Relaxed structures: AgFeI4

One point defect at a time was put into AgFeI4: Fe vacancy; Ag vacancy. The perfect cell has 30 atoms. Its lattice was held, and the atoms relaxed.

A neutral Fe vacancy in AgFeI4 (I-4), 30-atom cell, spin-polarized, not the ground state, relaxed in PBEsol (VASP):
29
Lattice="3.0814 9.2443 -5.7993 9.2443 -3.0814 -5.7993 -9.2443 3.0814 -5.7993" pbc="T T T"
Fe -0.436 9.144 -14.64
I 3.971 7.513 -13.576
I 1.798 4.764 -13.26
Ag 5.904 6.484 -11.976
Ag -0.004 6.14 -11.61
Ag 0.156 0.124 -11.238
I 10.295 4.718 -10.364
I 4.466 4.837 -10.267
I -4.469 7.518 -10.222
I -1.607 4.51 -10.028
I 1.576 7.787 -10.023
I 4.789 -0.846 -8.93
I 1.324 0.945 -8.909
Fe -3.057 6.096 -8.689
Fe 3.054 6.218 -8.699
I 5.346 1.786 -7.811
I 1.623 4.453 -7.579
I -1.601 7.804 -7.52
I 7.407 4.456 -7.427
I 8.233 -1.199 -7.22
I -2.108 1.13 -7.159
I -4.582 4.779 -7.14
I 4.546 7.534 -7.116
Ag 3.404 2.774 -6.171
Ag -3.244 2.987 -5.466
I -1.03 4.508 -4.609
I 4.471 -1.438 -4.389
I 1.713 1.432 -4.429
Fe 0.422 3.143 -3.063

A neutral Ag vacancy in AgFeI4 (I-4), 30-atom cell, spin-polarized, not the ground state, relaxed in PBEsol (VASP):
{"group": "I-4", "cell": {"a": 13.781, "c": 11.599}, "sites": [["Ag", "8g", 0.0984, 0.7013, 0.9983], ["Fe", "2c", 0, 0.5, 0.25], ["Fe", "8g", 0.1006, 0.2, 0.7467], ["I", "8g", 0.0381, 0.8433, 0.6223], ["I", "8g", 0.039, 0.3532, 0.3718], ["I", "8g", 0.052, 0.8613, 0.1311], ["I", "8g", 0.0637, 0.3474, 0.8704], ["I", "8g", 0.2404, 0.749, 0.3692]]}

A neutral Ag vacancy in AgFeI4 (I-4), 30-atom cell, spin-polarized, not the ground state, relaxed in r2SCAN (VASP):
{"group": "I-4", "cell": {"a": 14.263, "c": 11.823}, "sites": [["Ag", "8g", 0.0992, 0.7009, 0.4978], ["Fe", "2d", 0, 0.5, 0.75], ["Fe", "8g", 0.0993, 0.2006, 0.2487], ["I", "8g", 0.036, 0.8428, 0.1266], ["I", "8g", 0.0402, 0.357, 0.8707], ["I", "8g", 0.057, 0.8601, 0.6296], ["I", "8g", 0.062, 0.3444, 0.3716], ["I", "8g", 0.2414, 0.7545, 0.868]]}
